Relaxed surfaces of GeSi15C16 (P3m1)

Miller indices refer to the conventional cell with roughly a = 3.1 Å, c = 40.2 Å. A slab's termination, or an adsorbate's site, needn't be the most stable one. Unless it was free, the lattice is the bulk crystal's, which may come from another functional.

A (10-10) slab (64 C, 4 Ge and 60 Si atoms), relaxed in r2SCAN+rVV10 with the first 64 atoms held:
128
Lattice="3.0581 0 0 0 40.116 0 0 0 22.728" pbc="T T F"
C 1.529 1.943 9.598
Si 1.529 5.051 9.598
C 1.529 6.931 9.598
Si 1.529 10.046 9.598
C 1.529 11.926 9.598
Si 1.529 15.04 9.598
C 1.529 16.921 9.598
Si 1.529 20.035 9.598
C 1.529 21.915 9.598
Si 1.529 25.03 9.598
C 1.529 26.91 9.598
Si 1.529 30.025 9.598
C 1.529 31.905 9.598
Si 1.529 35.02 9.598
C 1.529 36.9 9.598
Ge 1.529 40.087 9.598
Si 0 2.553 10.481
C 0 4.434 10.481
Si 0 7.548 10.481
C 0 9.428 10.481
Si 0 12.543 10.481
C 0 14.423 10.481
Si 0 17.538 10.481
C 0 19.418 10.481
Si 0 22.533 10.481
C 0 24.413 10.481
Si 0 27.528 10.481
C 0 29.408 10.481
Si 0 32.523 10.481
C 0 34.403 10.481
Si 0 37.514 10.481
C 0 39.383 10.481
C 0 1.943 12.247
Si 0 5.051 12.247
C 0 6.931 12.247
Si 0 10.046 12.247
C 0 11.926 12.247
Si 0 15.04 12.247
C 0 16.921 12.247
Si 0 20.035 12.247
C 0 21.915 12.247
Si 0 25.03 12.247
C 0 26.91 12.247
Si 0 30.025 12.247
C 0 31.905 12.247
Si 0 35.02 12.247
C 0 36.9 12.247
Ge 0 40.087 12.247
Si 1.529 2.553 13.13
C 1.529 4.434 13.13
Si 1.529 7.548 13.13
C 1.529 9.428 13.13
Si 1.529 12.543 13.13
C 1.529 14.423 13.13
Si 1.529 17.538 13.13
C 1.529 19.418 13.13
Si 1.529 22.533 13.13
C 1.529 24.413 13.13
Si 1.529 27.528 13.13
C 1.529 29.408 13.13
Si 1.529 32.523 13.13
C 1.529 34.403 13.13
Si 1.529 37.514 13.13
C 1.529 39.383 13.13
Ge 0 0.073 7.008
C 0 1.882 6.986
C 0 6.858 7.002
C 0 11.857 7.001
C 0 16.853 7.001
C 0 21.848 7.001
C 0 26.843 7.001
C 0 31.837 7.001
C 0 36.824 6.997
Si 0 5.142 7.159
Si 0 10.142 7.16
Si 0 15.139 7.159
Si 0 20.134 7.16
Si 0 25.129 7.16
Si 0 30.123 7.159
Si 0 35.113 7.161
Si 1.529 2.485 7.737
Si 1.529 7.483 7.745
Si 1.529 12.481 7.746
Si 1.529 17.476 7.746
Si 1.529 22.471 7.746
Si 1.529 27.466 7.746
Si 1.529 32.46 7.746
Si 1.529 37.463 7.726
C 1.529 39.332 7.707
C 1.529 4.36 7.783
C 1.529 9.357 7.778
C 1.529 14.354 7.778
C 1.529 19.349 7.778
C 1.529 24.344 7.778
C 1.529 29.339 7.779
C 1.529 34.33 7.782
C 1.529 11.857 14.95
C 1.529 16.852 14.95
C 1.529 21.847 14.95
C 1.529 26.843 14.95
C 1.529 1.858 14.961
Si 1.529 4.987 14.982
C 1.529 6.86 14.95
Si 1.529 9.984 14.982
Si 1.529 14.979 14.982
Si 1.529 19.974 14.982
Si 1.529 24.969 14.982
Si 1.529 29.965 14.982
C 1.529 31.84 14.951
Si 1.529 34.966 14.981
C 1.529 36.844 14.955
Ge 1.529 40.009 15.054
Si 0 2.645 15.576
Si 0 7.646 15.569
Si 0 12.641 15.569
Si 0 17.637 15.568
Si 0 22.632 15.568
Si 0 27.628 15.568
Si 0 32.627 15.568
Si 0 37.613 15.599
C 0 4.361 15.725
C 0 9.36 15.727
C 0 14.356 15.727
C 0 19.351 15.727
C 0 24.346 15.727
C 0 29.342 15.727
C 0 34.342 15.726
C 0 39.315 15.873

A (01-11) slab (64 C, 4 Ge and 60 Si atoms), relaxed in r2SCAN+rVV10 with the first 51 atoms held:
128
Lattice="3.0581 0 0 -1.5291 40.2033 0 0 0 25.1814" pbc="T T F"
C 1.529 39.704 10.52
Si 0 25.325 10.585
Si 1.529 37.84 10.643
C 0 22.217 10.79
C 1.529 34.735 10.848
Si 0 20.341 10.914
Si 1.529 32.859 10.972
C 0 17.233 11.119
Si 0 15.357 11.243
C 1.529 29.751 11.177
Si 1.529 27.875 11.301
C 0 12.249 11.448
C 1.529 24.767 11.506
Si 0 10.373 11.572
Si 1.529 22.891 11.63
C 0 7.265 11.777
C 1.529 19.783 11.835
Si 0 5.389 11.901
Si 1.529 17.907 11.959
C 0 2.288 12.105
Ge 0 0.32 12.235
C 1.529 14.799 12.164
Si 1.529 12.923 12.288
C 1.529 37.343 12.445
C 1.529 9.815 12.493
Si 1.529 7.939 12.617
Si 1.529 35.467 12.569
C 1.529 4.831 12.822
C 1.529 32.359 12.774
Si 1.529 2.954 12.946
Si 1.529 30.483 12.898
C 1.529 27.375 13.103
Si 1.529 25.499 13.227
C 0 39.879 13.163
Si 0 38.014 13.286
C 1.529 22.391 13.432
C 0 34.909 13.491
Si 1.529 20.515 13.556
Si 0 33.033 13.614
C 1.529 17.407 13.761
C 0 29.925 13.82
Si 1.529 15.531 13.885
Si 0 28.049 13.944
C 1.529 12.423 14.09
C 0 24.941 14.149
Si 1.529 10.547 14.214
Si 0 23.065 14.273
C 1.529 7.439 14.419
Si 1.529 5.563 14.543
C 0 19.957 14.478
Si 0 18.081 14.602
Ge 1.529 39.564 6.523
C 1.529 36.985 7.187
C 1.529 31.97 7.542
Si 1.529 35.27 7.467
C 0 39.491 7.748
Si 1.529 30.269 7.824
C 1.529 26.975 7.874
Si 0 37.642 7.957
Si 1.529 25.273 8.145
C 0 34.526 8.145
C 1.529 21.981 8.201
Si 0 32.644 8.24
C 1.529 16.994 8.53
Si 1.529 20.28 8.474
C 0 29.524 8.49
Si 0 27.647 8.576
Si 1.529 15.293 8.803
C 0 24.526 8.812
C 1.529 12.009 8.859
Si 0 22.652 8.903
Si 1.529 10.308 9.132
C 0 19.537 9.142
C 1.529 7.023 9.187
Si 0 17.664 9.233
Ge 1.529 0.159 9.487
C 1.529 2.051 9.547
Si 1.529 5.318 9.454
C 0 14.552 9.472
Si 0 12.679 9.562
C 0 9.567 9.801
C 0 37.166 9.806
Si 0 7.693 9.889
Si 0 35.308 9.94
C 0 4.586 10.133
C 0 32.2 10.127
Si 0 2.714 10.229
Si 0 30.331 10.269
C 0 27.205 10.459
C 1.529 2.452 14.758
C 0 14.98 14.808
Si 0 13.11 14.915
Ge 1.529 0.505 15.007
C 0 9.992 15.136
Si 0 8.119 15.248
C 0 37.474 15.157
Si 0 35.598 15.305
C 0 4.999 15.459
C 0 32.471 15.475
Si 0 3.102 15.604
Si 0 30.603 15.633
Si 1.529 38.294 15.732
C 0 27.485 15.804
C 1.529 40.02 15.849
Si 0 25.617 15.961
Si 1.529 33.297 16.039
C 0 22.501 16.134
C 1.529 35.019 16.084
Si 0 20.633 16.29
Si 1.529 28.309 16.37
C 1.529 30.03 16.417
C 0 17.517 16.464
Si 0 15.648 16.623
Si 1.529 23.324 16.7
C 1.529 25.046 16.747
C 0 12.529 16.785
Si 0 10.658 16.947
Si 1.529 18.34 17.029
C 0 7.52 17.121
C 1.529 20.062 17.076
Si 0 5.632 17.281
C 0 2.605 17.412
Si 1.529 13.352 17.351
C 1.529 15.075 17.405
Si 1.529 8.35 17.682
C 1.529 10.076 17.725
Si 1.529 3.3 17.993
C 1.529 5.064 18.093

A (10-11) slab (64 C, 4 Ge and 60 Si atoms), relaxed in r2SCAN+rVV10 with the first 51 atoms held:
128
Lattice="3.0581 0 0 1.5291 40.2033 0 0 0 25.1752" pbc="T T F"
Si 3.058 2.315 10.514
C 3.058 4.191 10.638
C 1.529 16.709 10.579
Si 3.058 7.299 10.843
Si 1.529 19.817 10.784
C 1.529 21.693 10.908
C 3.058 9.175 10.967
Si 1.529 24.801 11.114
Si 3.058 12.283 11.172
C 1.529 26.677 11.237
C 3.058 14.159 11.296
Si 1.529 29.785 11.443
Si 3.058 17.267 11.501
C 3.058 19.143 11.625
C 1.529 31.661 11.566
Si 3.058 22.251 11.83
Si 1.529 34.77 11.772
C 1.529 36.645 11.895
C 3.058 24.127 11.954
Ge 1.529 39.825 12.105
C 3.058 1.59 12.235
Si 3.058 27.235 12.159
C 3.058 29.111 12.283
Si 3.058 4.691 12.44
Si 3.058 32.219 12.488
C 3.058 6.567 12.564
C 3.058 34.095 12.612
Si 3.058 9.675 12.769
Si 3.058 37.2 12.817
C 3.058 11.551 12.893
C 3.058 39.064 12.94
Si 3.058 14.659 13.098
Si 1.529 2.14 13.156
C 3.058 16.535 13.222
C 1.529 4.017 13.28
Si 3.058 19.643 13.427
Si 1.529 7.125 13.485
C 1.529 9.001 13.609
C 3.058 21.519 13.551
Si 1.529 12.109 13.814
Si 3.058 24.627 13.756
C 1.529 13.985 13.938
C 3.058 26.503 13.88
Si 1.529 17.093 14.143
Si 3.058 29.611 14.085
C 3.058 31.487 14.209
C 1.529 18.969 14.267
Si 3.058 34.595 14.414
Si 1.529 22.077 14.473
C 3.058 36.471 14.538
C 1.529 23.953 14.596
C 3.058 6.777 7.342
C 3.058 1.396 7.435
Si 3.058 5.05 7.356
Si 3.058 10.094 7.702
C 3.058 11.817 7.66
Si 1.529 2.27 7.825
C 1.529 4.186 7.882
Si 3.058 15.089 8.035
C 3.058 16.81 7.982
Si 1.529 7.386 8.107
C 1.529 9.261 8.261
C 3.058 21.796 8.312
Si 1.529 12.399 8.439
Si 3.058 20.075 8.357
C 1.529 14.266 8.602
C 3.058 26.781 8.64
Si 3.058 25.06 8.686
Si 1.529 17.384 8.765
C 1.529 19.25 8.923
Si 3.058 30.045 9.015
C 3.058 31.766 8.97
Si 1.529 22.369 9.096
C 1.529 24.236 9.252
Si 3.058 35.036 9.347
C 3.058 36.757 9.299
Si 1.529 27.354 9.425
Ge 3.058 40.061 9.369
C 1.529 29.221 9.582
C 1.529 1.757 9.667
Si 1.529 4.857 9.793
Si 1.529 32.34 9.754
C 1.529 6.73 9.915
C 1.529 34.208 9.911
Si 1.529 9.859 10.138
Si 1.529 37.351 10.068
C 1.529 11.727 10.249
C 1.529 39.229 10.155
Si 1.529 14.845 10.472
Si 1.529 27.086 14.79
Ge 3.058 39.642 14.764
C 1.529 1.361 14.886
C 1.529 28.956 14.931
Si 1.529 32.085 15.126
Si 1.529 4.381 15.198
C 1.529 6.276 15.258
C 1.529 33.963 15.276
Si 1.529 9.414 15.498
Si 1.529 37.06 15.465
C 1.529 11.291 15.586
C 1.529 38.908 15.596
Si 3.058 1.885 15.838
Si 1.529 14.413 15.825
C 3.058 3.683 15.878
Si 3.058 7.023 15.927
C 1.529 16.285 15.914
C 3.058 8.731 16.186
Si 1.529 19.404 16.154
C 1.529 21.277 16.245
Si 3.058 12.036 16.254
C 3.058 13.738 16.523
Si 1.529 24.402 16.48
Si 3.058 17.029 16.583
C 1.529 26.278 16.567
Si 1.529 29.413 16.82
C 3.058 18.73 16.853
Si 3.058 22.025 16.912
C 1.529 31.295 16.911
C 3.058 23.727 17.18
Si 3.058 27.028 17.233
Si 1.529 34.47 17.182
C 1.529 36.385 17.289
Ge 1.529 39.793 17.438
C 3.058 28.73 17.51
Si 3.058 32.062 17.567
C 3.058 33.766 17.849
Si 3.058 37.216 17.916
C 3.058 38.946 18.165

A (10-10) slab (96 C, 6 Ge and 90 Si atoms), relaxed in r2SCAN+rVV10 with the first 64 atoms held:
192
Lattice="3.0581 0 0 0 40.116 0 0 0 28.0248" pbc="T T F"
C 0 1.943 12.247
Si 0 5.051 12.247
C 0 6.931 12.247
Si 0 10.046 12.247
C 0 11.926 12.247
Si 0 15.04 12.247
C 0 16.921 12.247
Si 0 20.035 12.247
C 0 21.915 12.247
Si 0 25.03 12.247
C 0 26.91 12.247
Si 0 30.025 12.247
C 0 31.905 12.247
Si 0 35.02 12.247
C 0 36.9 12.247
Ge 0 40.087 12.247
Si 1.529 2.553 13.13
C 1.529 4.434 13.13
Si 1.529 7.548 13.13
C 1.529 9.428 13.13
Si 1.529 12.543 13.13
C 1.529 14.423 13.13
Si 1.529 17.538 13.13
C 1.529 19.418 13.13
Si 1.529 22.533 13.13
C 1.529 24.413 13.13
Si 1.529 27.528 13.13
C 1.529 29.408 13.13
Si 1.529 32.523 13.13
C 1.529 34.403 13.13
Si 1.529 37.514 13.13
C 1.529 39.383 13.13
C 1.529 1.943 14.895
Si 1.529 5.051 14.895
C 1.529 6.931 14.895
Si 1.529 10.046 14.895
C 1.529 11.926 14.895
Si 1.529 15.04 14.895
C 1.529 16.921 14.895
Si 1.529 20.035 14.895
C 1.529 21.915 14.895
Si 1.529 25.03 14.895
C 1.529 26.91 14.895
Si 1.529 30.025 14.895
C 1.529 31.905 14.895
Si 1.529 35.02 14.895
C 1.529 36.9 14.895
Ge 1.529 40.087 14.895
Si 0 2.553 15.778
C 0 4.434 15.778
Si 0 7.548 15.778
C 0 9.428 15.778
Si 0 12.543 15.778
C 0 14.423 15.778
Si 0 17.538 15.778
C 0 19.418 15.778
Si 0 22.533 15.778
C 0 24.413 15.778
Si 0 27.528 15.778
C 0 29.408 15.778
Si 0 32.523 15.778
C 0 34.403 15.778
Si 0 37.514 15.778
C 0 39.383 15.778
Ge 0 0.084 6.941
C 0 1.895 6.942
C 0 36.816 6.946
C 0 6.868 6.98
C 0 11.862 6.982
C 0 16.857 6.981
C 0 21.852 6.981
C 0 26.846 6.982
C 0 31.837 6.981
Si 0 5.153 7.145
Si 0 35.107 7.141
Si 0 10.147 7.152
Si 0 15.143 7.152
Si 0 20.138 7.152
Si 0 25.132 7.152
Si 0 30.124 7.153
C 1.529 39.334 7.633
Si 1.529 2.497 7.696
Si 1.529 7.49 7.725
Si 1.529 12.485 7.726
Si 1.529 17.481 7.726
Si 1.529 22.475 7.726
Si 1.529 27.469 7.727
Si 1.529 32.461 7.726
Si 1.529 37.462 7.667
C 1.529 4.371 7.768
C 1.529 9.364 7.775
C 1.529 14.359 7.774
C 1.529 19.354 7.774
C 1.529 24.349 7.774
C 1.529 29.342 7.776
C 1.529 34.332 7.771
C 1.529 1.937 9.547
C 1.529 36.915 9.546
Ge 1.529 40.093 9.516
Si 1.529 5.057 9.596
C 1.529 6.928 9.577
Si 1.529 10.056 9.6
C 1.529 11.926 9.577
Si 1.529 15.052 9.6
C 1.529 16.921 9.577
Si 1.529 20.047 9.6
C 1.529 21.916 9.577
Si 1.529 25.041 9.6
C 1.529 26.91 9.578
Si 1.529 30.037 9.601
C 1.529 31.906 9.578
Si 1.529 35.041 9.588
Si 0 2.526 10.444
Si 0 37.508 10.44
C 0 39.384 10.423
C 0 4.418 10.463
Si 0 7.532 10.458
C 0 9.42 10.465
Si 0 12.529 10.46
C 0 14.416 10.465
Si 0 17.524 10.46
C 0 19.411 10.465
Si 0 22.519 10.46
C 0 24.405 10.465
Si 0 27.514 10.46
C 0 29.4 10.466
Si 0 32.513 10.459
C 0 34.403 10.461
C 0 1.928 17.573
Si 0 5.027 17.571
C 0 6.917 17.561
Si 0 10.031 17.565
C 0 11.918 17.56
Si 0 15.027 17.565
C 0 16.913 17.56
Si 0 20.022 17.565
C 0 21.909 17.56
Si 0 25.017 17.565
C 0 26.904 17.56
Si 0 30.014 17.565
C 0 31.902 17.561
Si 0 35.015 17.569
C 0 36.905 17.573
Ge 0 40.062 17.61
Si 1.529 2.545 18.45
Si 1.529 7.557 18.425
C 1.529 9.427 18.447
Si 1.529 12.555 18.425
C 1.529 14.424 18.448
Si 1.529 17.55 18.425
C 1.529 19.419 18.448
Si 1.529 22.545 18.426
C 1.529 24.415 18.448
Si 1.529 27.541 18.425
C 1.529 29.411 18.448
Si 1.529 32.541 18.427
C 1.529 4.421 18.457
C 1.529 34.412 18.454
Si 1.529 37.532 18.456
C 1.529 39.391 18.543
C 1.529 1.862 20.301
Si 1.529 4.994 20.303
C 1.529 6.867 20.251
Si 1.529 9.988 20.299
C 1.529 11.862 20.251
Si 1.529 14.984 20.299
C 1.529 16.858 20.251
Si 1.529 19.98 20.299
C 1.529 21.853 20.251
Si 1.529 24.975 20.299
C 1.529 26.849 20.251
Si 1.529 29.971 20.299
C 1.529 31.845 20.251
Si 1.529 34.97 20.31
C 1.529 36.847 20.282
Ge 1.529 40.013 20.447
Si 0 2.658 20.907
Si 0 7.65 20.873
Si 0 12.645 20.873
Si 0 17.641 20.873
Si 0 22.637 20.873
Si 0 27.633 20.873
Si 0 32.628 20.875
Si 0 37.612 20.938
C 0 4.375 21.05
C 0 9.365 21.043
C 0 14.36 21.043
C 0 19.356 21.043
C 0 24.352 21.043
C 0 29.348 21.043
C 0 34.341 21.05
C 0 39.309 21.258
